Relaxed structures from a DFT study of Sb substituting for Si at the (131) twin boundary in C54 TiSi2

They can include metastable forms and reference structures, such as a clean host or a free molecule. Learned potentials proposed many of the starting structures, and made any amorphous part.

A slab (SbSi95Ti48), relaxed in r2SCAN with the first 24 atoms held:
144
Lattice="6.2638 7.4844 0 -3.5063 7.4844 0 0 0 38.73" pbc="T T F"
Si 1.315 4.378 17.936
Si 2.694 11.862 17.936
Ti 0.093 6.913 18.009
Ti 4.978 6.913 18.009
Si -1.007 9.375 18.069
Si 3.877 9.375 18.069
Si -2.359 6.437 18.291
Si 2.526 6.437 18.291
Si 0.026 1.689 18.4
Si 1.405 9.173 18.4
Ti -1.11 4.064 18.481
Ti 0.269 11.548 18.481
Ti 1.395 2.971 20.236
Si 0.334 5.364 20.227
Ti 2.774 10.455 20.236
Si 1.713 12.848 20.227
Si -0.907 8.068 20.274
Si 3.978 8.069 20.274
Si 0.205 0.783 20.758
Ti -2.143 5.876 20.789
Ti 2.742 5.876 20.789
Si 1.584 8.267 20.758
Si -1.062 3.403 20.951
Si 0.317 10.887 20.951
Si 1.092 1.935 6.496
Ti -0.034 4.475 6.539
Si -1.268 6.989 6.534
Si 3.617 6.989 6.534
Si 2.471 9.42 6.496
Ti 1.345 11.96 6.539
Si 1.172 6.691 7.026
Si 2.551 14.175 7.026
Si 2.394 4.011 7.105
Ti 0.053 9.141 7.096
Ti 4.938 9.141 7.096
Si 3.773 11.495 7.105
Si -1.224 5.548 8.695
Si 3.662 5.548 8.695
Si -0.027 2.968 8.813
Ti -2.41 7.975 8.791
Ti 2.475 7.976 8.791
Si 1.351 10.452 8.813
Ti 1.215 5.13 9.306
Si -1.108 10.134 9.293
Si 3.777 10.134 9.293
Ti 2.594 12.614 9.306
Si 0.037 7.597 9.37
Si 4.922 7.597 9.37
Si -0.063 1.495 11.052
Ti -1.228 3.973 11.074
Si -2.404 6.454 11.096
Si 2.481 6.454 11.096
Si 1.315 8.979 11.052
Ti 0.151 11.457 11.074
Si 0.041 6.115 11.611
Si 4.926 6.115 11.611
Ti -1.123 8.591 11.649
Ti 3.762 8.591 11.649
Si 1.215 3.588 11.654
Si 2.593 11.072 11.654
Si 2.489 4.987 13.308
Si 3.868 12.472 13.309
Ti 1.314 7.462 13.361
Ti 6.199 7.462 13.362
Si 0.149 9.935 13.395
Si 5.034 9.935 13.394
Si 1.215 2.11 13.899
Ti 0.05 4.591 13.931
Si 2.594 9.594 13.899
Ti 1.429 12.075 13.931
Si -1.128 7.067 13.967
Si 3.757 7.067 13.967
Ti 2.49 3.461 15.626
Si 0.142 8.467 15.631
Si 5.027 8.467 15.632
Ti 3.869 10.945 15.626
Si 1.339 5.949 15.657
Si 2.717 13.433 15.658
Si 0.044 3.075 16.224
Si -1.096 5.59 16.16
Si 3.79 5.59 16.16
Si 1.422 10.56 16.224
Ti -2.294 8.087 16.256
Ti 2.591 8.087 16.256
Ti 0.246 6.982 22.452
Ti 5.131 6.982 22.454
Si -0.929 9.441 22.496
Si 3.955 9.441 22.497
Si 1.447 4.509 22.562
Si 2.826 11.993 22.562
Ti 0.143 2.381 23.062
Si -1.001 4.84 23.062
Si 3.883 4.839 23.062
Si -2.203 7.377 23.124
Si 2.683 7.374 23.122
Ti 1.521 9.866 23.062
Ti 2.594 3.523 24.822
Si 1.42 6 24.798
Si 0.267 8.53 24.848
Si 5.149 8.528 24.841
Ti 3.974 11.005 24.818
Si 2.799 13.474 24.789
Si -2.18 8.861 25.341
Si 2.703 8.862 25.343
Si 0.152 3.909 25.406
Ti -1.023 6.389 25.369
Ti 3.865 6.386 25.37
Si 1.532 11.39 25.411
Si -1.122 2.508 27.058
Si -2.293 5.043 27.115
Si 2.586 5.049 27.121
Ti -3.457 7.519 27.082
Ti 1.424 7.528 27.094
Si 0.256 9.998 27.073
Si 0.147 5.391 27.635
Si 1.524 12.867 27.633
Ti 1.328 2.905 27.673
Si -1.02 7.919 27.707
Si 3.868 7.913 27.696
Ti 2.698 10.392 27.678
Si 0.058 1.55 29.425
Ti -1.111 4.025 29.397
Si -2.288 6.49 29.357
Si 2.585 6.51 29.372
Si 1.437 9.035 29.405
Ti 0.245 11.551 29.419
Ti 5.029 6.883 29.921
Si 3.858 9.37 29.946
Si 1.306 4.465 30.032
Ti 0.154 6.908 29.956
Si -0.957 9.382 29.98
Si 2.736 11.958 30.026
Si 0.023 2.88 31.585
Ti -2.317 8.022 31.637
Si -1.196 5.607 31.686
Si 3.712 5.604 31.721
Ti 2.562 8.044 31.675
Ti 2.429 3.396 32.206
Si 1.273 5.843 32.21
Si 4.995 8.281 32.22
Ti 3.892 10.864 32.189
Si 2.6 13.334 32.197
Si 0.062 8.088 32.41
Sb 1.409 10.299 33.087
